Relaxed structures: Pn-3m Ag2O(110) on Pa-3 PtAs2(110)

3 cells of Ag2O(110) on 2 of PtAs2(110), with [1-11] along [1-10]; the film is strained by +3.5% and +3.5% in the plane and −7.1% along its normal. The learned potential PET-MAD placed the film on the substrate, for up to three pairs of terminations. DFT then relaxed up to 6 Å on each side of the interface, with the rest of the substrate held and the rest of the film rigid, and the same atoms of each slab alone.

The interface (84 Ag, 88 As, 42 O and 44 Pt atoms), relaxed in r2SCAN+rVV10:
258
Lattice="0 8.4793 0 -11.9915 0 0 0 0 57.6" pbc="T T F"
As -8.218 0.871 6.897
As -2.222 0.871 6.897
As -9.724 5.168 7.711
As -3.728 5.168 7.711
As -8.205 3.196 7.942
As -2.21 3.196 7.942
Pt -6.136 0.208 7.993
Pt -0.14 0.208 7.993
Pt -11.934 4.231 8.025
Pt -5.939 4.231 8.025
As -9.73 0.057 8.704
As -3.734 0.057 8.704
As -6.717 6.431 8.813
As -0.721 6.431 8.813
Pt -8.994 6.35 9.861
Pt -2.998 6.35 9.861
As -11.252 3.08 9.994
As -5.256 3.08 9.994
As -6.723 1.182 10.09
As -0.727 1.182 10.09
Pt -9.004 2.118 10.073
Pt -3.008 2.118 10.073
As -11.316 6.37 10.854
As -5.321 6.37 10.854
As -8.309 4.28 11.105
As -2.314 4.28 11.105
As -9.693 0.934 12.122
As -3.698 0.934 12.122
Pt -5.999 4.26 12.073
Pt -0.003 4.26 12.073
As -8.305 7.456 12.056
As -2.309 7.456 12.056
Pt -5.996 8.452 12.105
Pt -0.001 8.452 12.105
As -9.691 4.24 13.074
As -3.695 4.24 13.074
As -6.693 2.12 13.222
As -0.697 2.12 13.222
Pt -8.994 2.12 14.208
Pt -2.998 2.12 14.208
As -6.693 5.373 14.208
As -0.697 5.373 14.208
Pt -8.994 6.359 14.208
Pt -2.998 6.359 14.208
As -11.294 7.346 14.208
As -5.299 7.346 14.208
As -11.294 2.12 15.194
As -5.299 2.12 15.194
As -8.296 0 15.342
As -2.301 0 15.342
Pt -5.996 0 16.328
Pt 0 0 16.328
As -8.296 3.254 16.328
As -2.301 3.254 16.328
Pt -5.996 4.24 16.328
Pt 0 4.24 16.328
As -9.691 5.226 16.328
As -3.695 5.226 16.328
As -9.691 0 17.314
As -3.695 0 17.314
As -6.693 6.359 17.462
As -0.697 6.359 17.462
As -6.693 1.134 18.448
As -0.697 1.134 18.448
Pt -8.994 2.12 18.448
Pt -2.998 2.12 18.448
As -11.294 3.106 18.448
As -5.299 3.106 18.448
Pt -8.994 6.359 18.448
Pt -2.998 6.359 18.448
As -11.294 6.359 19.434
As -5.299 6.359 19.434
As -8.296 4.24 19.581
As -2.301 4.24 19.581
Pt -5.996 0 20.567
Pt 0 0 20.567
As -9.691 0.986 20.567
As -3.695 0.986 20.567
Pt -5.996 4.24 20.567
Pt 0 4.24 20.567
As -8.296 7.493 20.567
As -2.301 7.493 20.567
As -9.691 4.24 21.553
As -3.695 4.24 21.553
As -6.693 2.12 21.701
As -0.697 2.12 21.701
Pt -8.994 2.12 22.687
Pt -2.998 2.12 22.687
As -6.693 5.373 22.687
As -0.697 5.373 22.687
Pt -8.994 6.359 22.687
Pt -2.998 6.359 22.687
As -11.294 7.346 22.687
As -5.299 7.346 22.687
As -11.294 2.12 23.673
As -5.299 2.12 23.673
As -8.296 0 23.821
As -2.301 0 23.821
As -8.296 3.271 24.793
As -2.284 3.278 24.771
Pt -11.983 4.258 24.805
Pt -6 4.251 24.803
As -9.682 5.244 24.836
As -3.689 5.234 24.813
Pt -11.988 8.471 24.815
Pt -5.997 8.467 24.808
As -9.695 8.467 25.788
As -3.695 8.45 25.764
As -6.687 6.36 25.992
As -0.668 6.354 26.01
Pt -2.98 2.102 26.824
As -6.707 1.117 26.929
As -0.702 1.149 26.923
Pt -8.996 2.117 26.874
As -11.312 3.119 26.914
As -5.29 3.058 26.857
Pt -2.996 6.366 26.944
Pt -9.001 6.377 27.008
As -11.262 6.33 28.044
As -5.257 6.302 27.976
As -8.25 4.204 28.137
As -2.28 4.179 28.137
As -3.745 1.033 28.89
Pt -6.01 0.047 28.99
Pt -0.004 0.025 29.007
As -9.814 1.137 29.012
Pt -11.958 4.141 29.028
Pt -5.92 4.074 28.973
As -2.265 7.515 29.063
As -8.258 7.604 29.085
As -3.787 3.324 30.008
As -9.791 3.549 29.966
Ag -0.864 2.124 30.521
Ag -7.099 2.154 30.474
O -8.542 6.655 30.53
Ag -3.514 5.984 30.655
O -5.491 7.773 30.87
O -0.365 4.856 31.034
Ag -6.756 5.636 31.233
Ag -0.749 7.018 31.431
Ag -10.304 0.083 31.555
Ag -3.707 0.16 31.721
O -1.669 0.57 31.819
O -4.954 4.898 31.973
Ag -10.237 5.69 31.997
O -8.469 1.366 32.077
Ag -4.907 2.591 32.319
Ag -10.346 2.898 32.334
Ag -6.418 0.099 32.587
Ag -1.647 4.104 32.572
Ag -7.631 2.99 33.169
Ag -0.391 1.238 33.27
Ag -4.106 6.277 33.303
O -2.867 3.326 34.209
O -10.938 6.276 34.19
Ag -3.082 1.228 34.45
O -6.896 4.519 34.411
Ag -0.94 6.884 34.384
O -10.93 2.113 34.544
O -2.92 7.59 34.483
O -7.162 0.173 34.593
Ag -9.13 0.94 34.644
Ag -11.093 4.24 34.633
Ag -7.054 6.579 34.566
Ag -4.871 3.917 34.724
Ag -6.034 1.132 36.008
Ag -0.055 1.133 36.002
Ag -8.05 3.959 36.002
Ag -2.037 3.958 36.008
Ag -10.031 6.785 36.008
Ag -4.053 6.786 36.002
O -1.137 0.362 37.561
Ag -9.037 1.135 37.56
Ag -3.045 1.126 37.564
O -4.947 1.906 37.565
O -9.131 3.188 37.561
Ag -11.039 3.953 37.564
Ag -5.04 3.961 37.56
O -0.95 4.732 37.565
O -5.134 6.015 37.561
Ag -7.042 6.779 37.564
Ag -1.043 6.788 37.56
O -8.945 7.559 37.565
Ag -6.051 1.133 39.107
Ag -0.038 1.132 39.113
Ag -8.033 3.958 39.113
Ag -2.054 3.959 39.107
Ag -10.048 6.786 39.107
Ag -4.036 6.785 39.113
O -7.133 0.362 40.666
Ag -9.041 1.126 40.669
Ag -3.042 1.135 40.666
O -10.943 1.906 40.67
O -3.135 3.188 40.666
Ag -11.036 3.961 40.666
Ag -5.043 3.953 40.669
O -6.946 4.732 40.67
O -11.13 6.015 40.666
Ag -7.039 6.788 40.666
Ag -1.046 6.779 40.669
O -2.949 7.559 40.67
Ag -6.034 1.132 42.218
Ag -0.055 1.133 42.212
Ag -8.05 3.959 42.212
Ag -2.037 3.958 42.218
Ag -10.031 6.785 42.218
Ag -4.053 6.786 42.212
O -1.137 0.362 43.771
Ag -9.037 1.135 43.771
Ag -3.045 1.126 43.774
O -4.947 1.906 43.775
O -9.131 3.188 43.771
Ag -11.039 3.953 43.774
Ag -5.04 3.961 43.771
O -0.95 4.732 43.775
O -5.134 6.015 43.771
Ag -7.042 6.779 43.774
Ag -1.043 6.788 43.771
O -8.945 7.559 43.775
Ag -6.051 1.133 45.317
Ag -0.038 1.132 45.324
Ag -8.033 3.958 45.324
Ag -2.054 3.959 45.317
Ag -10.048 6.786 45.317
Ag -4.036 6.785 45.324
Ag -9.005 1.163 46.893
Ag -3.022 1.177 46.89
O -10.939 1.925 46.859
Ag -11.016 4.003 46.89
Ag -5.008 3.989 46.893
O -6.942 4.752 46.859
Ag -7.019 6.83 46.89
Ag -1.011 6.816 46.893
O -2.945 7.578 46.859
O -7.056 0.431 46.972
O -3.059 3.258 46.972
O -11.054 6.084 46.972
Ag -0.254 1.014 48.253
Ag -8.249 3.841 48.253
Ag -4.251 6.667 48.253
Ag -5.904 1.262 48.506
Ag -1.907 4.088 48.506
Ag -9.901 6.914 48.506
Ag -8.741 1.276 49.925
Ag -2.857 1.439 49.925
Ag -4.743 4.103 49.925
Ag -10.852 4.265 49.925
Ag -0.746 6.929 49.925
Ag -6.854 7.091 49.925
O -4.786 2.073 50.008
O -0.789 4.9 50.008
O -8.783 7.726 50.008
O -1.022 0.496 50.19
O -9.016 3.322 50.19
O -5.019 6.149 50.19
Ag -11.274 1.727 50.72
Ag -7.277 4.554 50.72
Ag -3.28 7.38 50.72

The strained slab of Pn-3m Ag2O(110) alone (84 Ag and 42 O atoms), relaxed in r2SCAN+rVV10:
126
Lattice="0 8.4793 0 -11.9915 0 0 0 0 33.6" pbc="T T F"
Ag -7.186 2.303 6.833
Ag -1.088 2.72 6.907
Ag -2.865 5.511 6.893
O -0.807 4.895 7.029
O -5.115 1.795 7.179
O -1.172 0.592 7.253
O -4.933 5.934 7.301
O -9.208 2.784 7.372
O -8.905 7.156 7.368
Ag -3.221 0.982 7.521
Ag -5.001 3.856 7.539
Ag -9.265 0.686 7.647
Ag -10.794 4.174 7.6
Ag -6.923 6.605 7.592
Ag -0.566 7.026 7.643
Ag -5.89 0.946 8.934
Ag -0.059 1.097 8.955
Ag -8.231 3.724 8.996
Ag -9.973 6.58 8.97
Ag -4.13 6.864 9
Ag -1.583 4.366 9.106
O -2.986 3.352 10.377
O -6.957 4.587 10.424
O -7.018 0.249 10.539
Ag -2.995 1.278 10.51
O -10.871 1.83 10.508
Ag -4.97 3.969 10.507
O -2.963 7.677 10.535
Ag -8.947 1.03 10.58
Ag -10.996 3.906 10.563
O -11.157 5.989 10.57
Ag -6.969 6.656 10.56
Ag -1.041 6.891 10.561
Ag -5.984 1.115 12.067
Ag -0.005 1.116 12.061
Ag -8 3.942 12.061
Ag -1.987 3.941 12.067
Ag -9.982 6.768 12.067
Ag -4.003 6.769 12.061
O -1.087 0.345 13.62
Ag -8.987 1.118 13.62
Ag -2.995 1.109 13.623
O -4.898 1.889 13.624
O -9.081 3.171 13.62
Ag -10.989 3.936 13.623
Ag -4.99 3.944 13.62
O -0.901 4.715 13.624
O -5.084 5.998 13.62
Ag -6.992 6.762 13.623
Ag -0.993 6.771 13.62
O -8.895 7.542 13.624
Ag -11.98 1.115 15.172
Ag -6.001 1.116 15.166
Ag -7.983 3.941 15.172
Ag -2.004 3.942 15.166
Ag -9.998 6.769 15.166
Ag -3.986 6.768 15.172
O -7.083 0.345 16.725
Ag -8.991 1.109 16.728
Ag -2.992 1.118 16.725
O -10.893 1.889 16.729
O -3.086 3.171 16.725
Ag -10.986 3.944 16.725
Ag -4.994 3.936 16.728
O -6.896 4.715 16.729
O -11.08 5.998 16.725
Ag -6.989 6.771 16.725
Ag -0.996 6.762 16.728
O -2.899 7.542 16.729
Ag -5.984 1.115 18.278
Ag -0.005 1.116 18.271
Ag -8 3.942 18.271
Ag -1.987 3.941 18.278
Ag -9.982 6.768 18.278
Ag -4.003 6.769 18.271
O -1.087 0.345 19.831
Ag -8.987 1.118 19.83
Ag -2.995 1.109 19.834
O -4.898 1.889 19.834
O -9.081 3.171 19.831
Ag -10.989 3.936 19.834
Ag -4.99 3.944 19.83
O -0.901 4.715 19.834
O -5.084 5.998 19.831
Ag -6.992 6.762 19.834
Ag -0.993 6.771 19.83
O -8.895 7.542 19.834
Ag -11.98 1.115 21.383
Ag -6.001 1.116 21.376
Ag -7.983 3.941 21.383
Ag -2.004 3.942 21.376
Ag -9.998 6.769 21.376
Ag -3.986 6.768 21.383
Ag -2.972 1.16 22.949
O -10.889 1.908 22.919
Ag -10.966 3.986 22.949
O -6.892 4.735 22.919
Ag -6.969 6.812 22.949
O -2.895 7.561 22.919
O -7.006 0.414 23.031
Ag -8.956 1.146 22.952
O -3.009 3.241 23.031
Ag -4.958 3.972 22.952
O -11.004 6.067 23.031
Ag -0.961 6.798 22.952
Ag -0.204 0.997 24.312
Ag -8.199 3.824 24.312
Ag -4.201 6.65 24.312
Ag -5.854 1.244 24.565
Ag -1.857 4.071 24.565
Ag -9.852 6.897 24.565
Ag -8.691 1.259 25.984
Ag -2.807 1.421 25.985
Ag -4.694 4.085 25.984
Ag -10.802 4.248 25.985
Ag -0.696 6.912 25.984
Ag -6.804 7.074 25.985
O -4.736 2.056 26.067
O -0.739 4.883 26.067
O -8.733 7.709 26.067
O -0.972 0.479 26.249
O -8.966 3.305 26.249
O -4.969 6.132 26.249
Ag -11.224 1.71 26.779
Ag -7.227 4.537 26.779
Ag -3.23 7.363 26.779
